Relaxed structures: I4/mmm Dy2O2Te(101) on R-3m RbLuO2(0001)

3 cells of Dy2O2Te(101) on 8 of RbLuO2(0001), with [13-1] along [1-540]; the film is strained by +3.8% and −0.3% in the plane and −0.7% along its normal. The learned potential PET-MAD placed the film on the substrate, for up to three pairs of terminations. DFT then relaxed up to 6 Å on each side of the interface, with the rest of the substrate held and the rest of the film rigid, and the same atoms of each slab alone.

The interface (36 Dy, 24 Lu, 84 O, 24 Rb and 18 Te atoms), relaxed in r2SCAN+rVV10:
186
Lattice="-8.4161 2.9154 0 -1.6832 -8.7463 0 0 0 56" pbc="T T F"
Rb -6.825 -5.886 6.963
Rb -8.508 -2.971 6.963
Rb -1.775 -2.971 6.963
Rb -3.459 -0.055 6.963
O -5.103 -6.832 8.842
O -6.786 -3.917 8.842
O -8.47 -1.001 8.842
O -1.737 -1.001 8.842
O -1.648 -6.78 8.922
O -3.331 -3.865 8.922
O -5.014 -0.95 8.922
O -6.697 1.966 8.922
Lu -3.358 -7.768 9.922
Lu -5.041 -4.853 9.922
Lu -6.725 -1.937 9.922
Lu -8.408 0.978 9.922
Lu -8.432 -4.866 10.026
Lu -1.699 -4.866 10.026
Lu -3.382 -1.951 10.026
Lu -5.065 0.965 10.026
O -3.393 -5.846 11.114
O -5.076 -2.93 11.114
O -6.759 -0.015 11.114
O -0.026 -0.015 11.114
O -6.718 -5.821 11.151
O -8.401 -2.906 11.151
O -1.668 -2.906 11.151
O -3.351 0.01 11.151
Rb -5.05 -6.803 13.2
Rb -1.683 -6.803 13.2
Rb -6.733 -3.887 13.2
Rb -3.366 -3.887 13.2
Rb -8.416 -0.972 13.2
Rb -5.05 -0.972 13.2
Rb -1.683 -0.972 13.2
Rb -6.733 1.944 13.2
O -3.366 -7.774 15.311
O -8.416 -4.859 15.311
O -5.05 -4.859 15.311
O -1.683 -4.859 15.311
O -6.733 -1.944 15.311
O -3.366 -1.944 15.311
O -8.416 0.972 15.311
O -5.05 0.972 15.311
Lu -6.733 -5.831 16.422
Lu -3.366 -5.831 16.422
Lu -8.416 -2.915 16.422
Lu -5.05 -2.915 16.422
Lu -1.683 -2.915 16.422
Lu -6.733 0 16.422
Lu -3.366 0 16.422
Lu 0 0 16.422
O -5.05 -6.803 17.534
O -1.683 -6.803 17.534
O -6.733 -3.887 17.534
O -3.366 -3.887 17.534
O -8.416 -0.972 17.534
O -5.05 -0.972 17.534
O -1.683 -0.972 17.534
O -6.733 1.944 17.534
Rb -3.366 -7.774 19.645
Rb -8.416 -4.859 19.645
Rb -5.05 -4.859 19.645
Rb -1.683 -4.859 19.645
Rb -6.733 -1.944 19.645
Rb -3.366 -1.944 19.645
Rb -8.416 0.972 19.645
Rb -5.05 0.972 19.645
O -6.755 -5.847 21.732
O -8.437 -2.929 21.741
O -1.704 -2.941 21.738
O -3.387 -0.016 21.723
O -10.067 -5.819 21.771
O -3.335 -5.817 21.779
O -5.023 -2.906 21.776
O -6.711 0.006 21.777
Lu -5.041 -6.792 22.802
Lu -6.713 -3.896 22.803
Lu -8.411 -0.963 22.817
Lu -1.662 -0.979 22.79
Lu -1.698 -6.818 22.912
Lu -3.381 -3.903 22.948
Lu -5.066 -0.985 22.899
Lu -6.746 1.929 22.941
O -3.407 -7.808 23.909
O -5.093 -4.89 23.907
O -6.767 -1.969 23.932
O -8.455 0.947 23.907
O -8.362 -4.834 23.996
O -1.633 -4.843 24.024
O -3.314 -1.907 23.984
O -4.991 0.988 23.995
Rb -8.3 -2.909 25.722
Rb -3.269 -0.005 25.678
Rb -6.625 -5.771 25.887
Rb -1.567 -2.807 25.898
O -4.172 -6.141 28.649
Dy -2.007 -6.037 28.559
O -9.171 -1.301 28.566
Dy -6.968 -1.135 28.56
O -5.797 0.69 28.646
Dy -3.627 0.76 28.688
Te -4.14 -2.241 29.52
Te -0.773 -0.296 29.512
Te -7.521 -4.161 29.553
O -2.327 -5.39 30.532
O -7.37 -0.53 30.531
O -5.704 -7.31 30.622
Dy -1.159 -3.519 30.702
Dy -4.54 -5.431 30.763
Dy -6.23 1.366 30.761
Dy -1.481 -6.841 32.031
Dy -6.538 -1.987 32.032
Dy -3.162 -0.052 32.056
O -3.707 -6.863 32.343
O -8.771 -1.997 32.33
O -5.407 -0.07 32.343
Te -3.567 -3.242 33.229
Te -8.617 1.618 33.224
Te -6.932 -5.187 33.264
O -1.72 -6.437 34.182
O -6.77 -1.578 34.182
O -3.404 0.366 34.182
Dy -3.932 -6.492 34.526
Dy -8.982 -1.633 34.526
Dy -5.615 0.311 34.526
Dy -9.304 -4.963 35.686
Dy -5.937 -3.02 35.686
Dy -2.571 -1.076 35.686
O -3.1 -7.934 36.029
O -8.149 -3.075 36.029
O -4.783 -1.131 36.029
Te -6.314 -6.257 36.954
Te -2.947 -4.314 36.954
Te -7.997 0.545 36.954
O -9.528 -4.575 37.873
O -6.162 -2.631 37.873
O -2.795 -0.688 37.873
Dy -3.324 -7.545 38.217
Dy -8.373 -2.686 38.217
Dy -5.007 -0.743 38.217
Dy -8.695 -6.017 39.377
Dy -5.329 -4.074 39.377
Dy -1.962 -2.13 39.377
O -7.541 -4.129 39.72
O -4.174 -2.185 39.72
O -0.808 -0.242 39.72
Te -5.705 -7.311 40.645
Te -2.339 -5.368 40.645
Te -7.389 -0.509 40.645
O -8.92 -5.629 41.564
O -5.553 -3.685 41.564
O -2.187 -1.742 41.564
Dy -7.765 -3.74 41.908
Dy -4.398 -1.797 41.908
Dy -1.032 0.147 41.908
Dy -4.72 -5.127 43.068
Dy -1.354 -3.184 43.068
Dy -6.404 1.675 43.068
O -6.932 -5.183 43.411
O -3.566 -3.239 43.411
O -8.616 1.62 43.411
Te -1.73 -6.421 44.336
Te -6.78 -1.562 44.336
Te -3.414 0.381 44.336
O -4.94 -4.748 45.256
O -1.574 -2.804 45.256
O -6.623 2.055 45.256
Dy -7.177 -4.76 45.546
Dy -3.811 -2.816 45.546
Dy -0.444 -0.872 45.546
Dy -4.124 -6.163 46.846
Dy -9.173 -1.304 46.846
Dy -5.807 0.639 46.846
O -6.333 -6.223 47.043
O -2.967 -4.28 47.043
O -8.017 0.579 47.043
Te -9.573 -4.5 48.036
Te -6.207 -2.556 48.036
Te -2.841 -0.613 48.036
Dy -6.706 -5.577 49.005
O -4.534 -5.454 49.004
Dy -3.34 -3.634 49.005
O -1.168 -3.51 49.004
Dy -8.389 1.225 49.005
O -6.217 1.349 49.004

The strained slab of I4/mmm Dy2O2Te(101) alone (36 Dy, 36 O and 18 Te atoms), relaxed in r2SCAN+rVV10:
90
Lattice="-8.4161 2.9154 0 -1.6832 -8.7463 0 0 0 33.6" pbc="T T F"
O -4.126 -6.159 6.618
Dy -1.95 -6.04 6.61
O -9.176 -1.299 6.618
Dy -7 -1.182 6.61
O -5.81 0.644 6.618
Dy -3.634 0.762 6.61
Te -7.511 -4.182 7.55
Te -4.144 -2.238 7.55
Te -0.778 -0.295 7.551
O -5.692 -7.334 8.56
O -2.326 -5.39 8.56
O -7.376 -0.531 8.56
Dy -4.537 -5.449 8.739
Dy -1.17 -3.505 8.739
Dy -6.22 1.354 8.739
Dy -1.483 -6.85 10.047
Dy -6.533 -1.991 10.047
Dy -3.167 -0.048 10.047
O -3.721 -6.862 10.344
O -8.77 -2.003 10.344
O -5.404 -0.06 10.344
Te -6.935 -5.188 11.244
Te -3.568 -3.244 11.245
Te -8.617 1.615 11.245
O -1.723 -6.436 12.189
O -6.773 -1.577 12.189
O -3.406 0.367 12.189
Dy -3.934 -6.491 12.534
Dy -8.984 -1.632 12.534
Dy -5.617 0.312 12.534
Dy -9.306 -4.963 13.693
Dy -5.94 -3.019 13.693
Dy -2.573 -1.075 13.693
O -3.102 -7.934 14.036
O -8.152 -3.074 14.036
O -4.785 -1.131 14.036
Te -6.316 -6.257 14.962
Te -2.95 -4.313 14.962
Te -7.999 0.546 14.962
O -9.531 -4.574 15.88
O -6.164 -2.631 15.88
O -2.798 -0.687 15.88
Dy -3.326 -7.545 16.224
Dy -8.376 -2.686 16.224
Dy -5.009 -0.742 16.224
Dy -8.698 -6.017 17.384
Dy -5.331 -4.073 17.384
Dy -1.965 -2.129 17.384
O -7.543 -4.128 17.727
O -4.177 -2.185 17.727
O -0.81 -0.241 17.727
Te -5.708 -7.311 18.652
Te -2.341 -5.367 18.652
Te -7.391 -0.508 18.652
O -8.922 -5.628 19.571
O -5.556 -3.685 19.571
O -2.189 -1.741 19.571
Dy -7.767 -3.74 19.915
Dy -4.401 -1.796 19.915
Dy -1.034 0.148 19.915
Dy -4.723 -5.127 21.075
Dy -1.356 -3.183 21.075
Dy -6.406 1.676 21.075
O -6.935 -5.182 21.418
O -3.568 -3.238 21.418
O -8.618 1.621 21.418
Te -1.733 -6.421 22.343
Te -6.782 -1.562 22.343
Te -3.416 0.382 22.343
O -4.943 -4.747 23.263
O -1.576 -2.803 23.263
O -6.626 2.056 23.263
Dy -7.18 -4.759 23.554
Dy -3.813 -2.815 23.554
Dy -0.447 -0.872 23.554
Dy -4.126 -6.163 24.853
Dy -9.176 -1.304 24.853
Dy -5.809 0.64 24.853
O -6.336 -6.223 25.05
O -2.969 -4.279 25.05
O -8.019 0.58 25.05
Te -9.576 -4.499 26.043
Te -6.209 -2.556 26.043
Te -2.843 -0.612 26.043
Dy -6.709 -5.577 27.012
O -4.536 -5.453 27.011
Dy -3.342 -3.633 27.012
O -1.17 -3.51 27.011
Dy -8.392 1.226 27.012
O -6.22 1.349 27.011
